Relaxed structures from a DFT study of interstitial H near the interface of amorphous Al2O3 on β-Ga2O3(-201)

They can include metastable forms and reference structures, such as a clean host or a free molecule. Learned potentials proposed many of the starting structures, and made any amorphous part.

A periodic cell (Al48Ga60HO162, charge -1), relaxed in r2SCAN:
271
Lattice="10.5862 0 0 0.3246 10.5813 0 0 0 25.3893" pbc="T T T"
Al 0.472 9.93 0.007
Ga 3.702 6.647 0.051
Ga 1.527 4.391 0.162
Ga 5.967 8.676 0.167
Ga 7.834 0.161 0.4
Ga 9.897 2.251 0.375
O 3.399 4.616 0.709
O 5.412 7.046 0.924
O 0.964 2.791 1.057
O 7.601 9.116 1.063
O 4.783 9.979 1.081
O 9.6 0.479 1.181
O 6.644 1.474 1.243
O 3.873 1.893 1.244
O 6.191 4.053 1.163
O 0.278 5.539 1.177
O 8.32 6.169 1.173
O 2.678 7.643 1.304
O 10.494 8.506 1.311
O 1.859 10.439 1.294
O 8.764 3.409 1.366
Ga 6.433 5.919 2.025
Ga 3.22 9.261 2.144
Ga 2.05 1.649 2.164
Ga 4.294 3.749 2.159
Ga 1.051 7.175 2.191
Ga 8.68 8.037 2.207
Ga 5.053 0.795 2.422
Ga 7.256 2.927 2.485
Ga 9.382 4.967 2.474
Ga 10.852 10.11 2.616
O 4.902 5.313 3.132
O 2.755 3.179 3.219
O 7.125 7.373 3.209
O 3.309 0.383 3.283
O 5.493 2.535 3.341
O 9.866 6.744 3.276
O 7.66 4.648 3.365
O 2.056 6.024 3.42
O 1.493 8.837 3.398
O 0.625 1.097 3.455
O 4.274 8.221 3.462
O 9.265 9.466 3.464
O 6.45 10.273 3.515
O 8.315 1.781 3.592
O 10.49 3.934 3.591
Ga 3.759 6.521 3.943
Ga 5.982 8.55 4.029
Ga 10.003 2.261 4.149
Ga 1.634 4.357 4.061
Ga 7.793 0.114 4.152
Ga 3.178 0.535 5.129
Ga 9.741 6.902 5.132
Ga 5.372 2.655 5.205
Ga 7.556 4.785 5.21
Ga 1.376 8.964 5.235
O 4.879 0.967 5.719
O 9.256 5.227 5.744
O 0.841 7.293 5.745
O 7.069 3.095 5.754
O 3.051 9.456 5.765
O 4.221 3.852 5.948
O 1.485 4.497 5.935
O 3.655 6.619 5.865
O 5.856 8.728 5.914
O 7.68 0.274 5.996
O 2.055 1.723 5.967
O 9.865 2.394 5.999
O 6.403 5.975 5.953
O 8.6 8.072 5.963
O 10.788 10.178 5.98
Ga 4.845 5.396 6.945
Ga 4.09 8.366 6.94
Ga 0.501 1.142 6.987
Ga 8.102 2.037 7.013
Ga 2.673 3.262 6.972
Ga 10.287 4.155 6.984
Ga 1.896 6.245 6.951
Ga 7.047 7.503 6.969
Ga 9.228 9.603 6.99
Ga 6.245 10.493 6.975
O 9.311 0.787 8.008
O 6.539 1.457 8.005
O 0.914 2.912 7.996
O 8.729 3.581 8.015
O 3.101 5.034 7.987
O 0.349 5.67 8.008
O 5.271 7.136 7.979
O 2.524 7.788 7.962
O 7.454 9.246 7.997
O 4.711 9.9 7.989
O 1.536 0.076 8.223
O 3.718 2.202 8.21
O 5.888 4.332 8.213
O 8.08 6.434 8.221
O 10.268 8.535 8.221
Ga 3.235 0.517 8.765
Ga 5.399 2.658 8.794
Ga 7.574 4.77 8.806
Ga 9.777 6.859 8.793
Ga 1.38 8.969 8.775
Ga 5.166 7.266 9.847
Ga 9.19 0.925 9.866
Ga 0.784 3.058 9.856
Ga 2.976 5.165 9.857
Ga 7.342 9.38 9.86
O 0.304 1.369 10.405
O 2.488 3.481 10.402
O 4.669 5.596 10.432
O 6.859 7.697 10.419
O 9.036 9.82 10.414
O 5.854 0.007 10.61
O 3.117 0.65 10.626
O 8.03 2.128 10.631
O 10.209 4.254 10.626
O 3.999 8.454 10.614
O 1.253 9.101 10.633
O 5.29 2.786 10.657
O 7.467 4.904 10.671
O 1.822 6.354 10.659
O 9.665 7.004 10.658
Ga 1.35 0.292 11.628
Ga 4.638 9.994 11.631
Ga 6.476 1.542 11.655
Ga 3.527 2.424 11.665
Ga 8.661 3.671 11.664
Ga 5.695 4.542 11.714
Ga 0.255 5.778 11.685
Ga 7.885 6.645 11.708
Ga 2.453 7.884 11.666
Ga 10.082 8.748 11.665
O 1.979 1.824 12.635
O 10.701 10.3 12.623
O 4.726 1.182 12.714
O 6.926 3.312 12.744
O 4.123 3.97 12.668
O 6.319 6.081 12.697
O 8.522 8.189 12.66
O 2.87 9.621 12.665
O 7.517 0.455 12.83
O 9.714 2.589 12.825
O 1.298 4.69 12.847
O 9.116 5.431 12.764
O 0.682 7.547 12.783
O 5.681 8.915 12.828
O 3.462 6.855 12.947
Ga 9.213 0.912 13.353
Ga 0.818 3.015 13.399
Ga 7.362 9.363 13.423
Ga 2.962 5.163 13.467
Ga 5.161 7.276 13.481
Al 2.786 9.743 14.439
Al 4.662 1.22 14.525
Al 6.887 3.401 14.555
Al 9.133 5.515 14.593
Al 0.558 7.652 14.604
O 4.445 10.157 14.927
O 6.291 1.771 14.987
O 1.296 0.268 15.135
O 8.557 3.891 15.055
O 0.186 5.982 15.108
O 9.083 0.986 15.182
O 0.74 2.937 15.224
O 5.677 4.558 15.233
O 2.159 8.247 15.159
O 2.88 5.058 15.273
O 8.007 6.701 15.298
O 5.329 7.379 15.319
O 7.259 9.501 15.258
O 3.525 2.322 15.359
O 9.982 8.772 15.389
Al 1.853 1.729 16.021
Al 6.452 6.102 15.977
Al 7.295 0.701 16.127
Al 4.072 3.91 16.116
Al 9.635 2.756 16.218
Al 5.551 9.062 16.167
Al 10.501 10.369 16.173
Al 8.451 8.3 16.422
Al 1.358 5.157 16.458
O 5.62 0.136 17.04
O 7.962 2.291 17.019
Al 2.326 8.319 16.973
O 0.104 1.386 17.115
O 10.48 4.184 17.199
O 8.708 10.215 17.238
O 1.489 6.789 17.336
O 6.727 8.068 17.327
O 3.936 9.053 17.252
O 2.658 4.174 17.436
O 7.005 5.246 17.413
O 1.034 9.48 17.446
O 2.6 1.043 17.553
O 5.108 3.524 17.668
O 9.297 7.217 17.681
Al 4.081 0.135 17.922
Al 6.992 3.398 18.114
Al 1.066 0.454 18.308
Al 8.311 5.894 18.413
Al 3.815 4.093 18.744
Al 0.301 7.414 18.685
Al 7.801 0.48 18.842
Al 10.246 4.045 18.949
O 8.486 4.172 19.003
O 6.631 1.849 19.125
Al 6.624 8.21 19.116
O 10.539 5.773 19.518
O 2.08 7.843 19.634
O 4.381 0.396 19.671
O 4.19 5.536 19.664
O 7.503 6.764 19.73
O 4.91 8.288 19.698
O 7.543 9.582 19.71
O 0.519 2.756 19.788
O 9.154 0.653 19.903
O 10.29 8.566 19.927
O 1.182 0.094 19.955
O 3.532 2.882 19.993
Al 3.585 7.119 20.146
Al 5.218 2.032 20.229
O 5.924 3.727 20.834
Al 4.414 9.652 20.784
Al 10.584 1.242 20.891
Al 1.975 3.102 20.854
Al 1.225 9.041 20.876
Al 9.066 9.574 20.876
Al 0.382 5.816 21.273
O 1.645 4.684 21.395
Al 5 5.261 21.354
Al 7.993 6.464 21.413
O 4.122 6.847 21.811
O 2.919 9.388 21.761
O 5.508 1.475 21.95
O 1.575 1.792 21.931
O 9.265 5.238 21.86
O 8.62 8.022 21.93
O 10.616 10.218 21.932
O 0.892 7.34 22.027
O 6.421 6.196 22.114
O 5.558 9.294 22.073
O 9.531 2.203 22.24
O 8.172 10.525 22.326
Al 5.834 3.126 22.574
Al 6.184 0.031 22.723
O 4.407 4.188 22.665
Al 5.468 7.605 22.847
Al 9.008 3.75 22.905
Al 9.296 0.64 23.206
O 7.285 3.662 23.5
Al 3.078 9.39 23.545
Al 1.779 1.691 23.643
Al 8.611 8.312 23.669
Al 0.958 7.291 23.769
O 6.897 8.011 24.019
O 3.086 0.498 24.078
O 2.331 3.251 24.21
O 4.272 8.222 24.194
Al 3.923 4.051 24.346
O 9.801 7.06 24.255
O 1.513 8.916 24.26
O 0.269 1.02 24.356
O 9.862 4.187 24.437
H 4.593 5.701 24.367
O 9.408 9.741 24.416
O 5.914 0.051 24.48
O 5.168 2.619 24.47
O 1.938 6.058 24.548
O 8.287 1.683 24.687
Al 4.478 0.954 25.155
Al 6.866 2.897 25.187
Al 9.531 5.703 25.323

A periodic cell (Al48Ga60HO162, charge +1), relaxed in HSE06:
271
Lattice="10.5862 0 0 0.3246 10.5813 0 0 0 25.3893" pbc="T T T"
Al 0.461 9.922 0.02
Ga 5.966 8.656 0.123
Ga 3.657 6.655 0.212
Ga 9.884 2.211 0.331
Ga 7.815 0.143 0.403
Ga 1.671 4.234 0.426
O 3.389 4.817 0.787
O 5.432 6.928 0.762
O 7.592 9.08 1.02
O 0.955 2.678 1.076
O 0.391 5.511 1.068
O 8.393 6.114 1.149
O 4.765 9.95 1.084
O 9.585 0.459 1.166
O 3.867 1.898 1.236
O 8.617 3.348 1.207
O 6.141 4.043 1.198
O 6.643 1.447 1.265
O 2.604 7.685 1.292
O 10.48 8.492 1.314
O 1.844 10.426 1.316
Ga 6.409 5.887 2.026
Ga 2.052 1.597 2.228
Ga 4.303 3.788 2.162
Ga 8.678 8.04 2.186
Ga 3.192 9.27 2.181
Ga 1.025 7.194 2.252
Ga 5.053 0.8 2.448
Ga 7.222 2.89 2.531
Ga 9.337 4.989 2.466
Ga 10.83 10.108 2.625
O 2.718 3.219 3.147
O 4.904 5.333 3.148
O 7.097 7.36 3.125
O 3.306 0.385 3.296
O 9.872 6.726 3.26
O 5.468 2.528 3.359
O 7.663 4.616 3.353
O 2.054 6.025 3.416
O 4.281 8.186 3.409
O 1.476 8.836 3.41
O 9.239 9.458 3.438
O 0.606 1.082 3.47
O 10.476 3.909 3.487
O 6.451 10.248 3.499
O 8.324 1.76 3.575
Ga 3.748 6.514 3.984
Ga 5.976 8.531 4.022
Ga 1.603 4.364 4.059
Ga 7.782 0.102 4.163
Ga 9.995 2.261 4.16
Ga 9.748 6.883 5.145
Ga 3.186 0.513 5.168
Ga 5.369 2.639 5.238
Ga 7.558 4.763 5.221
Ga 1.373 8.955 5.261
O 4.893 0.941 5.705
O 7.079 3.068 5.729
O 9.271 5.194 5.697
O 0.851 7.271 5.724
O 3.067 9.419 5.736
O 1.474 4.477 5.917
O 6.406 5.954 5.949
O 3.656 6.603 5.873
O 5.86 8.699 5.895
O 7.683 0.257 5.995
O 2.056 1.709 5.967
O 9.869 2.389 5.994
O 4.215 3.84 5.952
O 8.602 8.054 5.951
O 10.786 10.166 5.985
Ga 0.498 1.133 6.997
Ga 8.1 2.026 7.025
Ga 2.666 3.251 6.98
Ga 10.281 4.143 6.994
Ga 4.845 5.382 6.956
Ga 1.889 6.235 6.966
Ga 7.046 7.487 6.967
Ga 4.09 8.352 6.955
Ga 9.226 9.588 6.997
Ga 6.25 10.478 6.985
O 2.511 7.787 7.946
O 9.309 0.781 8.007
O 6.529 1.454 7.987
O 0.91 2.904 7.994
O 8.715 3.582 7.994
O 3.09 5.024 7.986
O 0.332 5.668 7.986
O 5.27 7.124 7.977
O 7.453 9.231 7.993
O 4.703 9.896 7.968
O 1.542 0.058 8.213
O 3.721 2.185 8.201
O 5.891 4.313 8.206
O 8.085 6.418 8.208
O 10.27 8.518 8.215
Ga 3.234 0.506 8.77
Ga 5.394 2.647 8.8
Ga 7.568 4.763 8.812
Ga 9.771 6.85 8.802
Ga 1.375 8.962 8.783
Ga 9.201 0.903 9.873
Ga 0.795 3.037 9.864
Ga 2.983 5.145 9.866
Ga 5.176 7.245 9.854
Ga 7.353 9.356 9.865
O 0.315 1.347 10.399
O 2.499 3.459 10.396
O 4.679 5.574 10.422
O 6.87 7.674 10.415
O 9.047 9.798 10.408
O 3.128 0.629 10.626
O 8.043 2.105 10.636
O 10.221 4.231 10.633
O 4.012 8.431 10.622
O 1.262 9.083 10.637
O 6.193 10.564 10.616
O 5.299 2.764 10.657
O 7.477 4.886 10.674
O 1.833 6.332 10.668
O 9.673 6.982 10.662
Ga 1.357 0.275 11.634
Ga 6.485 1.523 11.65
Ga 4.646 9.978 11.627
Ga 3.536 2.407 11.669
Ga 8.67 3.652 11.66
Ga 5.701 4.527 11.716
Ga 0.262 5.759 11.688
Ga 7.893 6.627 11.719
Ga 2.46 7.866 11.667
Ga 10.088 8.732 11.673
O 1.984 1.81 12.63
O 10.703 10.29 12.621
O 4.736 1.171 12.717
O 6.932 3.297 12.738
O 4.125 3.959 12.658
O 6.32 6.069 12.697
O 8.523 8.178 12.656
O 2.881 9.608 12.668
O 7.523 0.446 12.84
O 9.716 2.578 12.834
O 9.122 5.413 12.776
O 0.687 7.535 12.786
O 5.684 8.91 12.836
O 1.301 4.675 12.855
O 3.466 6.84 12.953
Ga 9.219 0.902 13.352
Ga 0.823 2.998 13.393
Ga 7.366 9.353 13.416
Ga 2.967 5.147 13.46
Ga 5.162 7.271 13.469
Al 2.804 9.729 14.438
Al 4.678 1.208 14.522
Al 6.894 3.377 14.536
Al 9.151 5.487 14.602
Al 0.571 7.64 14.601
O 4.46 10.151 14.946
O 6.306 1.757 15.006
O 8.551 3.867 15.085
O 0.2 5.973 15.118
O 1.308 0.236 15.151
O 9.093 0.981 15.189
O 0.745 2.897 15.217
O 5.675 4.525 15.214
O 2.174 8.235 15.158
O 2.884 5.033 15.267
O 8.027 6.671 15.319
O 5.351 7.373 15.313
O 7.272 9.491 15.256
O 3.538 2.303 15.367
O 9.996 8.753 15.399
Al 6.446 6.067 15.916
Al 1.867 1.704 16.008
Al 7.321 0.666 16.11
Al 4.072 3.894 16.106
Al 9.658 2.721 16.211
Al 5.574 9.054 16.168
Al 10.507 10.351 16.173
Al 1.378 5.161 16.449
Al 8.469 8.295 16.423
Al 2.352 8.316 16.959
O 5.659 0.125 17.075
O 0.12 1.367 17.123
O 7.986 2.236 17.089
O 10.504 4.167 17.181
O 8.735 10.198 17.231
O 1.518 6.79 17.346
O 6.762 8.078 17.336
O 3.96 9.052 17.266
O 2.676 4.194 17.444
O 6.934 5.247 17.392
O 1.046 9.45 17.456
O 2.617 1.032 17.553
O 5.109 3.517 17.676
O 9.317 7.194 17.706
Al 4.108 0.145 17.923
Al 6.987 3.408 18.084
Al 1.089 0.419 18.277
Al 8.209 5.95 18.353
Al 3.835 4.128 18.731
Al 0.335 7.424 18.676
Al 7.803 0.557 18.799
Al 10.229 4.11 18.907
O 8.478 4.266 18.973
Al 6.642 8.282 19.102
O 6.636 1.933 19.192
O 10.72 5.747 19.552
O 2.12 7.915 19.627
O 4.382 0.463 19.688
O 4.192 5.572 19.678
O 7.479 6.807 19.717
O 4.939 8.351 19.718
O 7.556 9.644 19.696
O 1.173 0.181 19.95
O 9.146 0.688 19.887
O 0.47 2.882 19.863
O 10.315 8.584 19.917
O 3.52 2.962 20.03
Al 3.621 7.188 20.11
Al 5.232 2.082 20.297
Al 1.949 3.065 20.812
Al 1.239 9.111 20.83
Al 9.068 9.608 20.841
Al 4.407 9.716 20.787
Al 10.532 1.276 20.889
O 5.853 3.762 20.986
Al 5.044 5.333 21.342
Al 0.341 5.816 21.293
Al 7.998 6.496 21.38
O 1.686 4.654 21.671
O 9.25 5.234 21.83
O 4.104 6.878 21.803
O 2.914 9.43 21.763
O 8.656 8.027 21.908
O 10.611 10.241 21.911
O 5.454 1.543 22.039
O 1.584 1.826 21.952
O 0.918 7.308 22
O 6.425 6.258 22.092
O 5.528 9.357 22.093
O 9.504 2.205 22.237
O 8.157 10.523 22.317
Al 6.18 0.081 22.741
Al 5.703 3.208 22.73
O 4.339 4.432 22.814
Al 5.492 7.671 22.815
Al 8.935 3.74 22.891
Al 9.274 0.631 23.199
Al 2.667 4.762 23.16
Al 3.108 9.406 23.544
O 7.239 3.692 23.558
Al 8.635 8.31 23.645
Al 1.748 1.712 23.668
Al 0.981 7.368 23.724
O 6.917 8.021 23.979
O 3.069 0.527 24.103
O 2.115 3.393 24.153
O 2.202 6.126 24.217
O 9.867 7.05 24.231
O 4.28 8.172 24.188
O 1.538 8.942 24.264
O 0.254 1.02 24.357
O 9.801 4.161 24.389
O 9.431 9.719 24.397
O 5.89 0.016 24.493
O 5.225 2.549 24.52
O 8.272 1.623 24.643
H 4.668 3.245 24.902
Al 4.464 0.87 25.217
Al 7.051 2.946 25.289
Al 9.597 5.665 25.279

A periodic cell (Al48Ga60HO162, charge +1), relaxed in HSE06:
271
Lattice="10.5862 0 0 0.3246 10.5813 0 0 0 25.3893" pbc="T T T"
Al 0.441 9.861 0.047
Ga 5.954 8.629 0.139
Ga 3.659 6.617 0.219
Ga 7.701 0.186 0.365
Ga 9.976 2.017 0.514
Ga 1.687 4.2 0.473
O 5.434 6.887 0.745
O 3.407 4.758 0.808
O 6.444 4.071 0.999
O 0.38 5.463 1.005
O 7.589 9.063 1.001
O 1.032 2.619 1.121
O 4.76 9.928 1.077
O 9.563 0.349 1.214
O 8.411 6.172 1.188
O 3.876 1.895 1.296
O 8.845 3.328 1.325
O 2.606 7.641 1.304
O 10.485 8.429 1.313
O 1.836 10.377 1.349
O 6.621 1.292 1.439
Ga 6.447 5.834 1.992
Ga 4.213 3.706 2.249
Ga 8.655 8.024 2.183
Ga 3.217 9.23 2.169
Ga 2.076 1.526 2.292
Ga 1.034 7.175 2.294
Ga 7.22 2.837 2.418
Ga 5.085 0.733 2.461
Ga 9.366 4.938 2.475
Ga 10.832 10.048 2.668
O 4.918 5.272 3.088
O 7.092 7.317 3.13
O 2.694 3.155 3.243
O 3.318 0.336 3.316
O 5.462 2.559 3.338
O 7.664 4.579 3.323
O 9.907 6.674 3.27
O 2.078 5.962 3.403
O 4.29 8.134 3.405
O 1.477 8.784 3.436
O 0.589 1.042 3.488
O 10.493 3.879 3.529
O 9.232 9.406 3.459
O 8.313 1.746 3.579
O 6.431 10.19 3.571
Ga 3.772 6.458 3.972
Ga 5.98 8.47 4.049
Ga 1.593 4.338 4.114
Ga 7.777 0.082 4.151
Ga 9.979 2.232 4.174
Ga 3.201 0.488 5.191
Ga 5.38 2.63 5.221
Ga 7.561 4.733 5.189
Ga 9.754 6.85 5.151
Ga 1.386 8.917 5.289
O 4.905 0.935 5.71
O 7.083 3.05 5.738
O 9.267 5.164 5.704
O 0.86 7.231 5.732
O 3.081 9.39 5.744
O 6.413 5.925 5.937
O 3.668 6.566 5.861
O 5.861 8.661 5.916
O 7.693 0.233 5.995
O 2.062 1.683 5.979
O 9.872 2.363 6.008
O 4.216 3.817 5.951
O 1.475 4.457 5.955
O 8.61 8.023 5.957
O 10.798 10.135 5.995
Ga 0.501 1.109 7.007
Ga 8.104 2.002 7.025
Ga 2.674 3.225 6.994
Ga 10.277 4.12 7.011
Ga 4.853 5.356 6.953
Ga 1.893 6.206 6.984
Ga 7.054 7.455 6.97
Ga 4.105 8.324 6.96
Ga 9.23 9.565 6.996
Ga 6.263 10.459 6.984
O 2.519 7.764 7.946
O 9.316 0.757 8.011
O 6.539 1.429 7.995
O 0.914 2.88 8.005
O 8.719 3.554 8.009
O 3.099 5.003 7.994
O 0.332 5.645 8.003
O 5.275 7.094 7.981
O 7.46 9.209 7.994
O 4.712 9.877 7.968
O 1.55 0.035 8.219
O 3.728 2.163 8.209
O 5.894 4.292 8.208
O 8.086 6.395 8.214
O 10.276 8.496 8.217
Ga 3.242 0.483 8.774
Ga 5.403 2.624 8.801
Ga 7.571 4.74 8.814
Ga 9.771 6.832 8.807
Ga 1.38 8.94 8.786
Ga 9.202 0.892 9.873
Ga 0.796 3.026 9.87
Ga 2.987 5.133 9.871
Ga 5.179 7.232 9.855
Ga 7.355 9.345 9.863
O 0.315 1.337 10.404
O 2.5 3.448 10.402
O 4.681 5.564 10.429
O 6.871 7.665 10.417
O 9.047 9.788 10.411
O 3.131 0.619 10.628
O 8.045 2.096 10.636
O 10.223 4.223 10.636
O 4.013 8.421 10.618
O 1.262 9.073 10.638
O 6.195 10.555 10.615
O 5.302 2.754 10.657
O 7.478 4.877 10.675
O 1.834 6.323 10.667
O 9.672 6.973 10.666
Ga 1.358 0.267 11.633
Ga 6.486 1.515 11.648
Ga 4.647 9.969 11.625
Ga 3.539 2.398 11.67
Ga 8.671 3.644 11.659
Ga 5.704 4.518 11.716
Ga 0.262 5.752 11.689
Ga 7.895 6.619 11.72
Ga 2.46 7.859 11.665
Ga 10.089 8.724 11.673
O 1.986 1.801 12.632
O 10.704 10.283 12.624
O 4.739 1.168 12.717
O 6.934 3.292 12.737
O 4.128 3.951 12.659
O 6.322 6.063 12.7
O 8.524 8.171 12.658
O 2.882 9.603 12.665
O 7.524 0.442 12.84
O 9.717 2.574 12.835
O 9.122 5.407 12.778
O 0.688 7.53 12.784
O 5.684 8.905 12.835
O 1.302 4.67 12.854
O 3.468 6.836 12.949
Ga 9.221 0.898 13.351
Ga 0.825 2.993 13.389
Ga 7.367 9.349 13.409
Ga 2.969 5.142 13.455
Ga 5.162 7.267 13.465
Al 2.802 9.736 14.432
Al 4.678 1.214 14.521
Al 6.892 3.381 14.532
Al 9.15 5.489 14.602
Al 0.568 7.646 14.597
O 4.458 10.158 14.941
O 6.306 1.764 15.006
O 8.546 3.87 15.09
O 0.197 5.98 15.116
O 1.304 0.238 15.15
O 9.088 0.992 15.187
O 0.743 2.898 15.214
O 5.674 4.529 15.209
O 2.172 8.242 15.15
O 7.272 9.498 15.25
O 2.884 5.042 15.261
O 8.025 6.676 15.315
O 5.35 7.377 15.308
O 3.536 2.31 15.364
O 9.994 8.764 15.391
Al 6.443 6.069 15.905
Al 1.865 1.709 16.001
Al 7.318 0.67 16.105
Al 4.065 3.903 16.105
Al 9.657 2.726 16.209
Al 5.572 9.061 16.159
Al 10.499 10.359 16.171
Al 1.376 5.174 16.444
Al 8.463 8.311 16.412
Al 2.354 8.324 16.948
O 5.656 0.134 17.066
O 0.116 1.37 17.122
O 7.986 2.239 17.107
O 10.498 4.175 17.171
O 8.737 10.21 17.226
O 1.518 6.806 17.337
O 6.761 8.102 17.329
O 3.96 9.057 17.255
O 2.666 4.208 17.436
O 6.929 5.265 17.389
O 2.611 1.032 17.54
O 1.037 9.448 17.461
O 5.099 3.542 17.674
O 9.313 7.224 17.697
Al 4.104 0.149 17.912
Al 6.977 3.432 18.084
Al 1.088 0.426 18.272
Al 8.2 5.984 18.345
Al 3.822 4.158 18.727
Al 0.333 7.478 18.652
Al 7.805 0.609 18.785
Al 10.223 4.142 18.895
O 8.471 4.299 18.974
Al 6.643 8.337 19.089
O 6.624 1.966 19.191
O 10.726 5.786 19.513
O 2.124 7.957 19.618
O 4.367 0.485 19.666
O 4.176 5.607 19.667
O 7.471 6.858 19.699
O 4.944 8.4 19.712
O 7.558 9.695 19.691
O 1.168 0.214 19.949
O 9.141 0.737 19.889
O 0.449 2.915 19.868
O 10.315 8.623 19.919
O 3.477 2.981 20.002
Al 3.63 7.232 20.094
Al 5.199 2.102 20.275
Al 1.93 3.1 20.81
Al 1.247 9.146 20.828
Al 9.068 9.669 20.838
Al 4.418 9.759 20.799
Al 10.534 1.312 20.885
O 5.768 3.759 20.981
Al 0.34 5.877 21.245
Al 5.021 5.353 21.341
Al 7.978 6.573 21.359
O 1.64 4.692 21.662
O 9.237 5.303 21.758
O 4.11 6.928 21.785
O 2.919 9.468 21.772
O 8.638 8.097 21.898
O 10.608 10.296 21.918
O 5.373 1.518 22
O 1.588 1.86 21.96
O 0.927 7.35 21.981
O 6.421 6.278 22.081
O 5.543 9.382 22.101
O 7.838 0.027 22.336
O 9.524 2.278 22.254
Al 6.177 0.127 22.742
Al 5.543 3.166 22.748
Al 8.803 3.813 22.715
O 4.26 4.48 22.783
Al 5.487 7.696 22.809
Al 9.294 0.696 23.228
Al 2.604 4.783 23.158
O 7.137 3.631 23.378
Al 8.622 8.377 23.632
Al 3.119 9.43 23.558
Al 1.745 1.72 23.678
Al 1.008 7.402 23.701
O 6.916 8.04 23.976
O 3.056 0.535 24.13
O 1.94 3.452 24.142
O 2.212 6.159 24.218
O 9.89 7.132 24.201
O 4.29 8.191 24.191
O 1.545 8.958 24.269
O 0.272 1.009 24.395
O 4.94 2.542 24.399
O 9.205 4.369 24.405
O 9.407 9.774 24.403
O 5.941 0.082 24.51
O 8.371 1.741 24.747
H 4.711 3.284 24.968
Al 7.688 3.463 25.129
Al 4.479 0.95 25.207
Al 9.577 5.824 25.299
